Relaxed structures: Fm-3m K2Te(111) on Cmcm Ta3N5(110)

2 cells of K2Te(111) on 1 of Ta3N5(110), with [10-1] along [1-10]; the film is strained by +3.1% and −4.8% in the plane and +0.9% along its normal. The learned potential PET-MAD placed the film on the substrate, for up to three pairs of terminations. DFT then relaxed up to 6 Å on each side of the interface, with the rest of the substrate held and the rest of the film rigid, and the same atoms of each slab alone.

The interface (16 K, 70 N, 42 Ta and 8 Te atoms), relaxed in r2SCAN+rVV10:
136
Lattice="5.4743 0 0 0 10.272 0 0 0 56" pbc="T T F"
N 0.017 5.902 6.849
N 0.022 9.509 6.851
N 0.725 2.568 7.152
Ta 0.86 7.705 7.385
Ta 1.366 0.642 7.57
Ta 1.364 4.5 7.57
N 2.422 6.398 7.692
N 2.427 9.009 7.687
N 3.303 3.927 8.047
N 3.302 1.212 8.052
Ta 4.069 5.758 8.328
Ta 4.071 9.65 8.33
Ta 4.644 2.568 8.605
N 5.16 7.705 8.876
N 0.367 0.751 9.138
N 0.366 4.384 9.137
N 3.914 5.898 10.443
N 3.913 9.512 10.442
N 4.569 2.568 10.699
Ta 4.955 7.702 10.902
Ta 0.092 0.607 11.13
Ta 0.092 4.526 11.13
N 0.919 6.36 11.483
N 0.922 9.046 11.484
N 1.83 1.224 11.75
N 1.83 3.912 11.75
Ta 2.659 5.753 12.064
Ta 2.659 9.655 12.064
Ta 3.265 2.568 12.293
N 3.649 7.704 12.438
N 4.333 0.757 12.697
N 4.333 4.379 12.697
N 2.53 5.893 14.086
N 2.53 9.515 14.086
N 3.214 2.568 14.345
Ta 3.597 7.704 14.49
Ta 4.203 0.617 14.719
Ta 4.203 4.519 14.719
N 5.033 6.36 15.033
N 5.033 9.048 15.033
N 0.459 1.224 15.374
N 0.459 3.912 15.374
Ta 1.289 5.753 15.687
Ta 1.289 9.655 15.687
Ta 1.895 2.568 15.917
N 2.278 7.704 16.062
N 2.962 0.757 16.321
N 2.962 4.379 16.321
N 1.159 5.893 17.709
N 1.159 9.515 17.709
N 1.843 2.568 17.968
Ta 2.226 7.704 18.113
Ta 2.832 0.617 18.343
Ta 2.832 4.519 18.343
N 3.662 6.36 18.656
N 3.662 9.048 18.656
N 4.563 1.224 18.997
N 4.563 3.912 18.997
Ta 5.392 5.753 19.311
Ta 5.392 9.655 19.311
Ta 0.524 2.568 19.54
N 0.907 7.704 19.685
N 1.591 0.757 19.944
N 1.591 4.379 19.944
N 5.263 5.893 21.333
N 5.263 9.515 21.333
N 0.472 2.568 21.592
Ta 0.856 7.704 21.737
Ta 1.462 0.617 21.966
Ta 1.462 4.519 21.966
N 2.291 6.36 22.28
N 2.291 9.048 22.28
N 3.192 1.224 22.62
N 3.192 3.912 22.62
Ta 4.021 5.753 22.934
Ta 4.021 9.655 22.934
Ta 4.627 2.568 23.164
N 5.011 7.704 23.309
N 0.221 0.757 23.567
N 0.221 4.379 23.567
N 3.892 5.893 24.956
N 3.892 9.515 24.956
N 4.576 2.568 25.215
Ta 4.959 7.704 25.36
Ta 0.091 0.617 25.589
Ta 0.091 4.519 25.589
N 0.921 6.356 25.861
N 0.924 9.049 25.877
N 1.825 1.228 26.221
N 1.823 3.898 26.205
Ta 2.644 5.715 26.485
Ta 2.649 9.677 26.517
Ta 3.282 2.557 26.822
N 3.649 7.708 26.944
N 4.331 0.775 27.232
N 4.32 4.357 27.219
N 2.405 5.868 28.462
N 2.403 9.539 28.519
N 3.075 2.561 28.877
Ta 3.613 7.705 28.989
Ta 4.174 0.628 29.333
Ta 4.157 4.491 29.297
N 4.969 9.062 29.523
N 4.921 6.326 29.565
N 0.363 3.852 29.945
Ta 1.37 5.767 29.993
Ta 1.406 9.583 30.099
N 0.332 1.221 30.153
Ta 1.893 2.587 30.486
N 2.106 7.666 30.459
N 2.795 0.683 30.82
N 2.758 4.476 30.783
K 4.74 0.955 32.769
K 2.797 6.41 32.883
Te 2.024 2.809 33.604
Te 5.431 8.025 33.928
K 4.986 4.635 34.912
K 2.524 9.794 35.017
K 2.348 2.79 37.298
K 5.085 7.926 37.298
Te 5.085 4.546 38.501
Te 2.348 9.682 38.501
K 5.084 1.166 39.704
K 2.346 6.302 39.704
K 5.085 4.502 42.034
K 2.348 9.638 42.034
Te 5.085 1.122 43.237
Te 2.348 6.258 43.237
K 2.346 2.878 44.44
K 5.084 8.014 44.44
K 5.096 1.076 46.756
K 2.359 6.212 46.756
Te 2.35 2.82 47.995
Te 5.088 7.956 47.995
K 5.086 4.573 49.137
K 2.349 9.71 49.137

The strained slab of Fm-3m K2Te(111) alone (16 K and 8 Te atoms), relaxed in r2SCAN+rVV10:
24
Lattice="5.4743 0 0 0 10.272 0 0 0 30.24" pbc="T T F"
K 5.053 1.093 6.87
K 2.319 6.234 6.86
Te 2.32 2.838 7.997
Te 5.06 7.972 7.999
K 5.056 4.589 9.24
K 2.331 9.722 9.244
K 2.336 2.739 11.541
K 5.073 7.875 11.541
Te 5.072 4.494 12.744
Te 2.335 9.63 12.744
K 5.071 1.115 13.947
K 2.334 6.251 13.947
K 5.073 4.45 16.277
K 2.336 9.586 16.277
Te 5.072 1.07 17.48
Te 2.335 6.206 17.48
K 2.334 2.827 18.683
K 5.071 7.963 18.683
K 5.084 1.025 20.999
K 2.346 6.161 20.999
Te 2.338 2.769 22.238
Te 5.075 7.905 22.238
K 5.074 4.522 23.38
K 2.337 9.658 23.38
